Relaxed structures: R-3m AgInO2(01-12) on P63/mmc ScAl3C3(10-14)

3 cells of AgInO2(01-12) on 1 of ScAl3C3(10-14), with [2-1-10] along [1-210]; the film is strained by +2.9% and +2.1% in the plane and −2.5% along its normal. The learned potential PET-MAD placed the film on the substrate, for up to three pairs of terminations. DFT then relaxed up to 6 Å on each side of the interface, with the rest of the substrate held and the rest of the film rigid, and the same atoms of each slab alone.

The slab of P63/mmc ScAl3C3(10-14) alone (60 Al, 60 C and 20 Sc atoms), relaxed in r2SCAN+rVV10:
140
Lattice="3.3425 0 0 0 20.3137 0 0 0 38.4" pbc="T T F"
C 3.339 9.427 6.951
Al 1.667 10.087 7.416
C 1.669 3.228 8.141
Al 3.341 8.043 8.202
Al 1.67 12.947 8.426
C 0 13.977 8.533
Sc 1.669 15.729 8.539
C 3.341 17.349 8.641
Sc 1.671 5.396 8.688
Al 3.34 3.298 8.998
Al 1.669 18.392 8.981
Al 1.668 1.462 9.053
C 1.67 11.134 9.163
C 1.67 7.657 9.28
C 3.339 1.42 10.01
Al 3.341 11.53 10.1
C 3.341 4.954 10.163
Al 1.671 9.433 10.336
Al 3.342 14.395 10.545
Sc 3.342 7.115 10.91
C 1.671 15.491 10.934
C 1.67 18.95 10.919
Sc 3.342 17.26 10.961
Al 3.341 20.102 11.15
Al 1.67 4.79 11.378
C 3.342 9.468 11.538
C 3.341 12.72 11.648
Al 3.341 2.421 11.705
C 1.67 3.114 12.434
Al 1.67 13.3 12.444
C 1.671 6.484 12.525
Al 0 11.093 12.812
Al 1.671 16.042 12.902
C 0 0.353 13.216
Sc 1.671 8.764 13.254
C 0 17.175 13.291
Sc 1.671 18.921 13.254
Al 1.671 1.486 13.605
Al 0 6.436 13.695
Al 1.671 4.236 14.046
C 1.671 11.06 14.009
C 1.671 14.393 14.046
C 0 4.786 14.839
Al 0 14.942 14.839
C 0 8.118 14.876
Al 1.671 12.743 15.191
Al 0 17.692 15.28
Sc 0 0.257 15.632
C 1.671 2.003 15.595
Sc 0 10.414 15.632
C 1.671 18.825 15.669
Al 0 3.136 15.984
Al 1.671 8.085 16.073
Al 0 5.886 16.425
C 0 12.71 16.388
C 0 16.043 16.425
C 1.671 6.436 17.218
Al 1.671 16.593 17.218
C 1.671 9.768 17.255
Al 0 14.393 17.569
Al 1.671 19.342 17.659
C 0 0.161 18.047
Sc 1.671 1.907 18.01
C 0 3.653 17.973
Sc 1.671 12.064 18.01
Al 1.671 4.786 18.362
Al 0 9.735 18.451
Al 1.671 7.536 18.803
C 1.671 14.36 18.766
C 1.671 17.692 18.803
C 0 8.086 19.596
C 0 11.418 19.633
Al 0 18.242 19.596
Al 1.671 16.043 19.948
Al 0 0.678 20.037
C 1.671 1.811 20.426
Sc 0 3.557 20.389
C 1.671 5.303 20.352
Sc 0 13.714 20.389
Al 0 6.436 20.74
Al 1.671 11.385 20.83
C 0 16.01 21.145
Al 0 9.185 21.182
C 0 19.342 21.182
C 1.671 9.736 21.974
C 1.671 13.068 22.011
Al 1.671 19.892 21.974
Al 0 17.693 22.326
Al 1.671 2.328 22.416
C 0 6.953 22.73
C 0 3.461 22.804
Sc 1.671 5.207 22.767
Sc 1.671 15.364 22.767
Al 1.671 8.086 23.119
Al 0 13.035 23.208
C 1.671 17.66 23.523
C 1.671 0.679 23.56
Al 1.671 10.835 23.56
Al 0 1.229 24.353
C 0 11.385 24.353
C 0 14.718 24.39
Al 1.671 19.343 24.704
Al 0 3.978 24.794
Sc 0 6.857 25.146
C 1.671 8.603 25.109
Sc 0 17.014 25.146
C 1.671 5.111 25.183
Al 0 9.734 25.474
Al 1.671 14.658 25.58
C 0 19.296 25.876
C 0 2.347 25.956
Al 0 12.434 25.989
Al 1.671 3.003 26.72
C 1.671 13.048 26.757
C 1.671 16.285 26.881
Al 0 0.682 27.03
Al 1.671 5.671 27.243
Sc 1.671 8.533 27.435
C 0 6.836 27.479
C 0 10.293 27.456
Sc 1.671 18.687 27.515
Al 1.671 11.383 27.889
Al 0 16.374 28.095
C 1.671 0.556 28.229
Al 1.671 14.295 28.262
C 1.671 4.05 28.383
C 0 18.159 29.112
C 0 14.645 29.228
Al 1.671 2.208 29.421
Al 3.342 4.035 29.373
Al 0 7.356 29.418
Sc 0 0.102 29.738
C 1.672 8.408 29.769
Sc 3.342 10.027 29.879
C 1.671 11.776 29.891
Al 0 12.831 29.972
Al 1.671 17.803 30.242
C 0 2.251 30.282
Al 0 15.694 30.972
C 1.671 16.364 31.431

The strained slab of R-3m AgInO2(01-12) alone (27 Ag, 27 In and 54 O atoms), relaxed in r2SCAN+rVV10:
108
Lattice="3.3425 0 0 0 20.3137 0 0 0 35.84" pbc="T T F"
O 2.816 0.296 6.926
O 2.817 7.067 6.928
O 2.817 13.839 6.927
In 1.145 5.906 7.442
In 1.145 12.678 7.442
In 1.145 19.449 7.441
Ag 2.817 2.323 7.489
Ag 2.817 9.095 7.49
Ag 2.817 15.866 7.489
O 2.817 4.441 7.782
O 2.817 11.212 7.782
O 2.817 17.983 7.782
O 1.145 6.058 9.572
O 1.145 12.829 9.572
O 1.145 19.601 9.572
In 2.816 4.7 9.966
In 2.817 11.471 9.966
In 2.816 18.242 9.966
Ag 1.145 1.324 10.06
Ag 1.146 8.095 10.061
Ag 1.146 14.866 10.061
O 1.145 3.371 10.476
O 1.145 10.142 10.476
O 1.145 16.913 10.476
O 2.816 5.087 12.087
O 2.816 11.858 12.087
O 2.816 18.629 12.087
Ag 2.818 0.382 12.617
In 1.145 3.767 12.621
Ag 2.818 7.153 12.617
In 1.145 10.538 12.621
Ag 2.818 13.924 12.617
In 1.145 17.309 12.621
O 2.818 2.446 13.155
O 2.818 9.217 13.155
O 2.818 15.988 13.155
O 1.144 4.248 14.736
O 1.144 11.02 14.736
O 1.144 17.791 14.736
In 2.817 2.928 15.27
Ag 1.147 6.314 15.266
In 2.817 9.7 15.27
Ag 1.147 13.086 15.266
In 2.817 16.471 15.27
Ag 1.147 19.857 15.266
O 1.147 1.607 15.805
O 1.147 8.378 15.805
O 1.147 15.15 15.805
O 2.816 3.41 17.386
O 2.816 10.181 17.386
O 2.816 16.952 17.386
In 1.145 2.09 17.92
Ag 2.818 5.476 17.916
In 1.145 8.861 17.92
Ag 2.818 12.247 17.916
In 1.145 15.632 17.92
Ag 2.818 19.018 17.916
O 2.818 0.769 18.455
O 2.818 7.54 18.455
O 2.818 14.311 18.455
O 1.144 2.571 20.036
O 1.144 9.342 20.036
O 1.144 16.114 20.036
In 2.817 1.251 20.57
Ag 1.147 4.637 20.565
In 2.817 8.023 20.57
Ag 1.147 11.409 20.565
In 2.817 14.794 20.57
Ag 1.147 18.18 20.565
O 1.147 6.701 21.104
O 1.147 13.473 21.104
O 1.147 20.244 21.104
O 2.816 1.733 22.685
O 2.816 8.504 22.685
O 2.816 15.275 22.685
In 1.145 0.413 23.219
Ag 2.818 3.799 23.215
In 1.145 7.184 23.219
Ag 2.818 10.57 23.215
In 1.145 13.955 23.219
Ag 2.818 17.341 23.215
O 2.818 5.863 23.754
O 2.818 12.634 23.754
O 2.818 19.405 23.754
O 1.146 0.813 25.357
O 1.146 7.584 25.357
O 1.146 14.355 25.357
Ag 1.149 2.861 25.778
Ag 1.149 9.632 25.778
Ag 1.149 16.403 25.778
In 2.817 6.259 25.875
In 2.817 13.031 25.875
In 2.817 19.802 25.875
O 1.147 4.902 26.262
O 1.147 11.673 26.262
O 1.147 18.444 26.262
O 2.817 6.516 28.056
O 2.817 13.287 28.056
O 2.817 20.058 28.056
Ag 2.821 1.861 28.365
In 1.146 5.051 28.4
Ag 2.821 8.632 28.365
In 1.146 11.822 28.4
Ag 2.821 15.403 28.365
In 1.146 18.593 28.4
O 2.817 3.891 28.926
O 2.817 10.662 28.926
O 2.817 17.434 28.926

The interface (27 Ag, 60 Al, 60 C, 27 In, 54 O and 20 Sc atoms), relaxed in r2SCAN+rVV10:
248
Lattice="3.3425 0 0 0 20.3137 0 0 0 60.48" pbc="T T F"
Al 1.667 1.682 6.537
Al 3.341 19.218 7.251
C 1.671 20.152 7.465
C 1.67 3.037 7.911
Al 1.67 12.871 8.443
C 3.342 17.571 8.428
C 0.001 14.056 8.497
Sc 1.671 15.689 8.513
Sc 1.67 5.491 8.7
Al 3.341 3.158 8.888
Al 1.67 18.522 9.021
Al 1.669 1.11 9.086
C 1.669 11.143 9.255
C 1.67 7.477 9.416
C 3.34 1.431 10.02
C 3.342 4.79 10.117
Al 1.671 9.366 10.147
Al 3.341 11.427 10.154
Al 0.001 14.393 10.528
Sc 0.001 7.164 10.843
C 1.671 15.591 10.847
Sc 0 17.291 10.941
C 1.67 18.98 10.935
Al 3.341 20.163 11.207
Al 1.671 4.822 11.365
C 0 9.462 11.524
Al 3.341 2.576 11.605
C 3.342 12.749 11.657
C 1.67 3.128 12.424
C 1.671 6.463 12.538
Al 1.671 13.224 12.481
Al 0 11.093 12.789
Al 1.671 16.042 12.878
C 0 0.353 13.193
Sc 1.671 8.764 13.23
Sc 1.671 18.921 13.23
C 0 17.175 13.267
Al 1.671 1.486 13.582
Al 0 6.436 13.671
Al 1.671 4.236 14.023
C 1.671 11.06 13.986
C 1.671 14.393 14.023
C 0 4.786 14.816
Al 0 14.942 14.816
C 0 8.118 14.853
Al 1.671 12.743 15.167
Al 0 17.692 15.257
Sc 0 0.257 15.609
C 1.671 2.003 15.571
Sc 0 10.414 15.609
C 1.671 18.825 15.646
Al 0 3.136 15.96
Al 1.671 8.085 16.05
Al 0 5.886 16.401
C 0 12.71 16.364
C 0 16.043 16.401
C 1.671 6.436 17.194
C 1.671 9.768 17.231
Al 1.671 16.593 17.194
Al 0 14.393 17.546
Al 1.671 19.342 17.635
C 0 3.653 17.95
C 0 0.161 18.024
Sc 1.671 1.907 17.987
Sc 1.671 12.064 17.987
Al 1.671 4.786 18.339
Al 0 9.735 18.428
C 1.671 14.36 18.743
Al 1.671 7.536 18.78
C 1.671 17.692 18.78
C 0 8.086 19.573
C 0 11.418 19.61
Al 0 18.242 19.573
Al 1.671 16.043 19.924
Al 0 0.678 20.014
C 1.671 5.303 20.328
C 1.671 1.811 20.402
Sc 0 3.557 20.365
Sc 0 13.714 20.365
Al 0 6.436 20.717
Al 1.671 11.385 20.806
C 0 16.01 21.121
Al 0 9.185 21.158
C 0 19.342 21.158
C 1.671 9.736 21.951
C 1.671 13.068 21.988
Al 1.671 19.892 21.951
Al 0 17.693 22.302
Al 1.671 2.328 22.392
Sc 1.671 5.207 22.744
C 0 6.953 22.707
Sc 1.671 15.364 22.744
C 0 3.461 22.781
Al 1.671 8.086 23.095
Al 0 13.035 23.185
C 1.671 0.679 23.537
Al 1.671 10.835 23.537
C 1.671 17.66 23.499
Al 0 1.229 24.329
C 0 11.385 24.329
C 0 14.718 24.366
Al 1.671 19.343 24.681
Al 0 3.978 24.77
Sc 0 6.857 25.122
C 1.671 8.603 25.085
Sc 0 17.014 25.122
C 1.671 5.111 25.159
Al 0 9.748 25.455
Al 1.671 14.74 25.627
C 3.342 2.325 25.926
Al 0 12.612 25.872
C 0 19.319 25.858
Al 1.671 2.893 26.718
C 1.671 13.095 26.763
C 1.672 16.416 26.754
Al 3.342 0.66 27.05
Al 1.671 5.61 27.146
C 0 6.783 27.423
Sc 1.671 8.489 27.39
C 0.001 10.209 27.437
Sc 1.672 18.612 27.474
Al 1.672 11.375 27.76
Al 0 16.274 28.051
C 1.671 0.611 28.28
C 1.669 3.987 28.307
Al 1.671 13.986 28.579
C 0.001 18.113 29
Al 3.34 4.404 29.203
Al 3.341 7.273 29.343
C 0 14.712 29.347
Al 1.669 2.29 29.47
Sc 0.002 10.135 29.694
C 1.672 11.847 29.724
C 1.671 8.328 29.812
Sc 0.006 20.177 29.761
Al 0 12.861 30.33
Ag 1.673 17.774 30.369
C 3.34 2.496 30.508
C 3.34 5.699 30.702
Al 1.669 6.61 31.13
O 1.657 20.302 31.447
In 3.338 15.48 31.709
Al 3.341 4.021 31.796
O 3.341 13.426 31.989
In 3.326 1.157 32.264
O 1.667 16.573 32.334
O 1.669 3.798 32.688
O 1.661 7.439 32.671
In 3.33 8.829 32.676
O 1.658 10.166 32.852
Ag 1.669 12.432 33.157
Ag 1.657 5.693 33.96
O 3.333 1.688 34.311
O 3.335 15.386 34.367
O 3.331 8.74 34.774
In 1.663 16.592 34.867
In 1.662 2.988 34.977
In 1.659 10.076 35.064
Ag 3.333 20.002 35.126
Ag 3.336 13.474 35.183
O 3.333 4.363 35.432
O 3.333 17.957 35.439
O 3.331 11.406 35.578
Ag 3.331 6.779 35.698
O 1.66 2.778 37.134
O 1.66 9.549 37.134
O 1.66 16.321 37.134
Ag 1.663 0.712 37.664
In 3.332 4.098 37.668
Ag 1.663 7.483 37.664
In 3.332 10.869 37.668
Ag 1.663 14.255 37.664
In 3.332 17.641 37.668
O 1.662 5.419 38.203
O 1.662 12.191 38.203
O 1.662 18.962 38.203
O 3.331 3.617 39.784
O 3.331 10.388 39.784
O 3.331 17.159 39.784
Ag 3.334 1.551 40.313
In 1.661 4.937 40.318
Ag 3.334 8.322 40.313
In 1.661 11.708 40.318
Ag 3.334 15.093 40.313
In 1.661 18.479 40.318
O 3.333 6.258 40.852
O 3.333 13.029 40.852
O 3.333 19.8 40.852
O 1.66 4.455 42.433
O 1.66 11.226 42.433
O 1.66 17.998 42.433
Ag 1.663 2.389 42.963
In 3.332 5.775 42.967
Ag 1.663 9.161 42.963
In 3.332 12.546 42.967
Ag 1.663 15.932 42.963
In 3.332 19.318 42.967
O 1.662 0.325 43.502
O 1.662 7.096 43.502
O 1.662 13.868 43.502
O 3.331 5.294 45.083
O 3.331 12.065 45.083
O 3.331 18.836 45.083
Ag 3.334 3.228 45.613
In 1.661 6.614 45.617
Ag 3.334 9.999 45.613
In 1.661 13.385 45.617
Ag 3.334 16.77 45.613
In 1.661 20.156 45.617
O 3.333 1.164 46.151
O 3.333 7.935 46.151
O 3.333 14.706 46.151
O 1.66 6.132 47.732
O 1.66 12.904 47.732
O 1.66 19.675 47.732
In 3.332 0.681 48.266
Ag 1.663 4.066 48.262
In 3.332 7.452 48.266
Ag 1.663 10.838 48.262
In 3.332 14.223 48.266
Ag 1.663 17.609 48.262
O 1.662 2.002 48.801
O 1.662 8.774 48.801
O 1.662 15.545 48.801
O 3.333 0.281 50.404
O 3.333 7.052 50.404
O 3.333 13.824 50.404
Ag 3.336 5.004 50.825
Ag 3.336 11.776 50.825
Ag 3.336 18.547 50.825
In 1.662 1.606 50.922
In 1.662 8.377 50.922
In 1.662 15.148 50.922
O 3.333 2.963 51.309
O 3.333 9.735 51.309
O 3.333 16.506 51.309
O 1.662 1.349 53.103
O 1.662 8.121 53.103
O 1.662 14.892 53.103
In 3.333 2.814 53.447
Ag 1.665 6.004 53.412
In 3.333 9.586 53.447
Ag 1.665 12.775 53.412
In 3.333 16.357 53.447
Ag 1.665 19.547 53.412
O 1.662 3.974 53.973
O 1.662 10.745 53.973
O 1.662 17.516 53.973

The slab of P63/mmc ScAl3C3(10-14) alone (60 Al, 60 C and 20 Sc atoms), relaxed in r2SCAN+rVV10:
140
Lattice="3.3425 0 0 0 20.3137 0 0 0 38.4" pbc="T T F"
Al 1.667 1.682 6.562
Al 3.341 19.218 7.276
C 1.671 20.152 7.489
C 1.67 3.037 7.935
Al 1.67 12.871 8.467
C 0.001 14.056 8.522
Sc 1.671 15.689 8.538
C 3.342 17.571 8.453
Sc 1.67 5.491 8.724
Al 3.341 3.158 8.912
Al 1.67 18.522 9.046
Al 1.669 1.11 9.111
C 1.669 11.143 9.28
C 1.67 7.477 9.44
C 3.34 1.431 10.045
C 3.342 4.79 10.141
Al 1.671 9.366 10.171
Al 3.341 11.427 10.178
Al 0.001 14.393 10.552
Sc 0.001 7.164 10.867
C 1.671 15.591 10.871
Sc 0 17.291 10.965
C 1.67 18.98 10.959
Al 3.341 20.163 11.232
Al 1.671 4.822 11.39
C 0 9.462 11.548
Al 3.341 2.576 11.629
C 3.342 12.749 11.681
C 1.67 3.128 12.449
Al 1.671 13.224 12.506
C 1.671 6.463 12.562
Al 0 11.093 12.813
Al 1.671 16.042 12.903
C 0 0.353 13.217
Sc 1.671 8.764 13.254
C 0 17.175 13.291
Sc 1.671 18.921 13.254
Al 1.671 1.486 13.606
Al 0 6.436 13.696
Al 1.671 4.236 14.047
C 1.671 11.06 14.01
C 1.671 14.393 14.047
C 0 4.786 14.84
Al 0 14.942 14.84
C 0 8.118 14.877
Al 1.671 12.743 15.192
Al 0 17.692 15.281
Sc 0 0.257 15.633
C 1.671 2.003 15.596
Sc 0 10.414 15.633
C 1.671 18.825 15.67
Al 0 3.136 15.985
Al 1.671 8.085 16.074
Al 0 5.886 16.426
C 0 12.71 16.389
C 0 16.043 16.426
C 1.671 6.436 17.218
Al 1.671 16.593 17.218
C 1.671 9.768 17.256
Al 0 14.393 17.57
Al 1.671 19.342 17.66
C 0 0.161 18.048
Sc 1.671 1.907 18.011
C 0 3.653 17.974
Sc 1.671 12.064 18.011
Al 1.671 4.786 18.363
Al 0 9.735 18.452
Al 1.671 7.536 18.804
C 1.671 14.36 18.767
C 1.671 17.692 18.804
C 0 8.086 19.597
C 0 11.418 19.634
Al 0 18.242 19.597
Al 1.671 16.043 19.948
Al 0 0.678 20.038
C 1.671 1.811 20.427
Sc 0 3.557 20.39
C 1.671 5.303 20.353
Sc 0 13.714 20.39
Al 0 6.436 20.741
Al 1.671 11.385 20.831
C 0 16.01 21.145
Al 0 9.185 21.182
C 0 19.342 21.182
C 1.671 9.736 21.975
C 1.671 13.068 22.012
Al 1.671 19.892 21.975
Al 0 17.693 22.327
Al 1.671 2.328 22.416
C 0 6.953 22.731
C 0 3.461 22.805
Sc 1.671 5.207 22.768
Sc 1.671 15.364 22.768
Al 1.671 8.086 23.12
Al 0 13.035 23.209
C 1.671 17.66 23.524
C 1.671 0.679 23.561
Al 1.671 10.835 23.561
Al 0 1.229 24.354
C 0 11.385 24.354
C 0 14.718 24.391
Al 1.671 19.343 24.705
Al 0 3.978 24.795
Sc 0 6.857 25.146
C 1.671 8.603 25.109
Sc 0 17.014 25.146
C 1.671 5.111 25.183
Al 0 9.75 25.496
Al 1.671 14.714 25.604
Al 0 12.562 25.897
C 0 19.335 25.861
C 0 2.341 25.955
Al 1.671 2.958 26.74
C 1.671 13.044 26.72
C 1.671 16.357 26.836
Al 0 0.673 27.043
Al 1.671 5.646 27.189
C 0 6.824 27.444
Sc 1.671 8.517 27.436
C 0 10.215 27.521
Sc 1.671 18.629 27.519
Al 1.671 11.404 27.863
Al 0 16.394 28.204
C 1.671 0.642 28.297
C 1.671 4.044 28.346
Al 1.671 14.309 28.252
C 0 18.283 28.982
C 0 14.639 29.133
Al 0 4.327 29.304
Al 0 7.255 29.37
Al 1.671 2.318 29.49
Sc 0 20.306 29.692
C 1.671 8.224 29.942
Sc 0 10.1 29.856
C 1.671 11.743 29.896
Al 0 12.933 29.991
C 0 2.443 30.467
C 0 5.641 30.889
Al 1.671 6.582 31.14
Al 0 3.793 31.858

The interface (27 Ag, 60 Al, 60 C, 27 In, 54 O and 20 Sc atoms), relaxed in r2SCAN+rVV10:
248
Lattice="3.3425 0 0 0 20.3137 0 0 0 60.48" pbc="T T F"
Al 3.34 19.152 6.909
C 1.669 19.913 7.274
C 1.667 3.205 7.766
Al 0 7.724 7.858
Al 1.668 12.885 8.064
Sc 1.67 5.342 8.243
C 3.341 13.98 8.181
Sc 1.67 15.714 8.197
C 3.341 17.392 8.209
Al 1.668 1.219 8.371
Al 3.339 3.201 8.663
Al 1.67 18.498 8.692
C 1.669 7.73 8.911
C 1.668 11.16 8.911
C 3.34 1.413 9.6
Al 3.34 11.599 9.736
C 3.341 4.949 9.793
Al 1.67 9.492 9.958
Al 0 14.39 10.194
Sc 3.342 7.135 10.586
C 1.671 15.519 10.555
Sc 0 17.276 10.596
C 1.669 18.91 10.644
Al 3.34 20.129 10.782
Al 1.67 4.783 10.995
C 3.342 9.414 11.24
Al 0 2.42 11.295
C 3.341 12.743 11.335
C 1.67 3.118 12.075
Al 1.67 13.28 12.113
C 1.671 6.481 12.159
Al 0 11.093 12.454
Al 1.671 16.042 12.543
C 0 0.353 12.858
Sc 1.671 8.764 12.895
C 0 17.175 12.932
Sc 1.671 18.921 12.895
Al 1.671 1.486 13.247
Al 0 6.436 13.336
Al 1.671 4.236 13.688
C 1.671 11.06 13.651
C 1.671 14.393 13.688
C 0 4.786 14.481
C 0 8.118 14.518
Al 0 14.942 14.481
Al 1.671 12.743 14.832
Al 0 17.692 14.922
C 1.671 2.003 15.236
Sc 0 0.257 15.273
Sc 0 10.414 15.273
C 1.671 18.825 15.31
Al 0 3.136 15.625
Al 1.671 8.085 15.714
C 0 12.71 16.029
Al 0 5.886 16.066
C 0 16.043 16.066
C 1.671 6.436 16.859
C 1.671 9.768 16.896
Al 1.671 16.593 16.859
Al 0 14.393 17.211
Al 1.671 19.342 17.3
C 0 3.653 17.615
C 0 0.161 17.689
Sc 1.671 1.907 17.652
Sc 1.671 12.064 17.652
Al 1.671 4.786 18.004
Al 0 9.735 18.093
Al 1.671 7.536 18.445
C 1.671 14.36 18.408
C 1.671 17.692 18.445
C 0 8.086 19.237
Al 0 18.242 19.237
C 0 11.418 19.275
Al 1.671 16.043 19.589
Al 0 0.678 19.678
Sc 0 3.557 20.03
C 1.671 5.303 19.993
Sc 0 13.714 20.03
C 1.671 1.811 20.067
Al 0 6.436 20.382
Al 1.671 11.385 20.471
Al 0 9.185 20.823
C 0 16.01 20.786
C 0 19.342 20.823
C 1.671 9.736 21.616
Al 1.671 19.892 21.616
C 1.671 13.068 21.653
Al 0 17.693 21.968
Al 1.671 2.328 22.057
C 0 3.461 22.446
Sc 1.671 5.207 22.409
C 0 6.953 22.372
Sc 1.671 15.364 22.409
Al 1.671 8.086 22.76
Al 0 13.035 22.85
C 1.671 0.679 23.201
Al 1.671 10.835 23.201
C 1.671 17.66 23.164
Al 0 1.229 23.994
C 0 11.385 23.994
C 0 14.718 24.031
Al 1.671 19.343 24.346
Al 0 3.978 24.435
C 1.671 8.603 24.75
C 1.671 5.111 24.824
Sc 0 6.857 24.787
Sc 0 17.014 24.787
Al 3.331 9.733 25.139
Al 1.664 14.666 25.255
C 0.022 19.293 25.527
C 0.02 2.337 25.59
Al 3.264 12.418 25.682
Al 1.692 3.027 26.326
C 1.7 16.42 26.34
C 1.583 13.075 26.464
Al 0.035 0.655 26.657
Al 1.687 5.642 26.872
C 0.008 6.825 27.079
Sc 1.674 8.516 27.13
C 3.262 10.302 27.139
Sc 1.691 18.6 27.152
Al 0.058 16.264 27.536
Al 1.567 11.401 27.611
C 1.719 0.485 27.879
C 1.738 3.998 28.006
Al 1.38 14.025 28.214
Al 1.745 2.222 28.949
C 2.997 14.918 28.948
C 0.36 17.913 28.883
Al 0.028 7.177 29.039
Al 0.07 4.234 29.096
Sc 0.025 20.299 29.345
C 1.673 8.31 29.487
C 1.352 12.178 29.494
Sc 3.289 9.935 29.641
Al 2.164 16.871 29.679
C 0.076 2.226 29.949
Al 3.02 13.211 30.032
C 0.073 5.711 30.424
Al 1.743 6.657 30.969
Ag 1.399 1.285 31.461
O 2.12 17.049 31.465
O 2.987 10.417 31.599
In 1.314 11.71 31.886
O 2.957 13.233 31.857
In 0.163 4.234 32.126
In 0.531 18.366 32.065
O 2.24 19.709 32.332
Ag 0.275 8.604 32.596
O 1.843 3.148 32.661
O 1.863 7.057 32.653
Ag 2.345 15.205 32.737
O 0.974 11.734 34.015
O 0.389 5.004 34.158
O 0.585 18.366 34.187
In 2.108 6.275 34.607
In 2.283 19.791 34.594
In 2.575 12.952 34.65
Ag 0.688 16.384 34.809
Ag 0.631 2.937 34.89
Ag 0.814 9.764 34.974
O 0.624 0.755 35.103
O 0.82 14.311 35.112
O 0.517 7.674 35.208
O 2.323 5.841 36.747
O 2.323 12.612 36.747
O 2.323 19.383 36.747
In 0.653 0.39 37.281
Ag 2.326 3.775 37.277
In 0.653 7.161 37.281
Ag 2.326 10.546 37.277
In 0.653 13.932 37.281
Ag 2.326 17.317 37.277
O 2.325 1.711 37.816
O 2.325 8.482 37.816
O 2.325 15.253 37.816
O 0.652 6.679 39.397
O 0.652 13.451 39.397
O 0.652 20.222 39.397
In 2.324 1.228 39.931
Ag 0.655 4.613 39.927
In 2.324 7.999 39.931
Ag 0.655 11.385 39.927
In 2.324 14.771 39.931
Ag 0.655 18.156 39.927
O 0.654 2.549 40.465
O 0.654 9.321 40.465
O 0.654 16.092 40.465
O 2.323 0.747 42.046
O 2.323 7.518 42.046
O 2.323 14.289 42.046
In 0.653 2.067 42.58
Ag 2.326 5.452 42.576
In 0.653 8.838 42.58
Ag 2.326 12.223 42.576
In 0.653 15.609 42.58
Ag 2.326 18.994 42.576
O 2.325 3.388 43.115
O 2.325 10.159 43.115
O 2.325 16.93 43.115
O 0.652 1.585 44.696
O 0.652 8.357 44.696
O 0.652 15.128 44.696
In 2.324 2.905 45.23
Ag 0.655 6.29 45.226
In 2.324 9.676 45.23
Ag 0.655 13.062 45.226
In 2.324 16.448 45.23
Ag 0.655 19.833 45.226
O 0.654 4.226 45.765
O 0.654 10.998 45.765
O 0.654 17.769 45.765
O 2.323 2.424 47.346
O 2.323 9.195 47.346
O 2.323 15.966 47.346
Ag 2.326 0.358 47.875
In 0.653 3.744 47.88
Ag 2.326 7.129 47.875
In 0.653 10.515 47.88
Ag 2.326 13.9 47.875
In 0.653 17.286 47.88
O 2.325 5.065 48.414
O 2.325 11.836 48.414
O 2.325 18.607 48.414
O 0.653 3.344 50.017
O 0.653 10.115 50.017
O 0.653 16.886 50.017
Ag 0.657 1.296 50.438
Ag 0.657 8.067 50.438
Ag 0.657 14.838 50.438
In 2.325 4.668 50.535
In 2.325 11.44 50.535
In 2.325 18.211 50.535
O 0.654 6.026 50.923
O 0.654 12.797 50.923
O 0.654 19.568 50.923
O 2.325 4.412 52.716
O 2.325 11.183 52.716
O 2.325 17.954 52.716
Ag 2.328 2.296 53.025
Ag 2.328 9.067 53.025
Ag 2.328 15.838 53.025
In 0.654 5.877 53.06
In 0.654 12.648 53.06
In 0.654 19.419 53.06
O 2.325 0.265 53.586
O 2.325 7.036 53.586
O 2.325 13.808 53.586
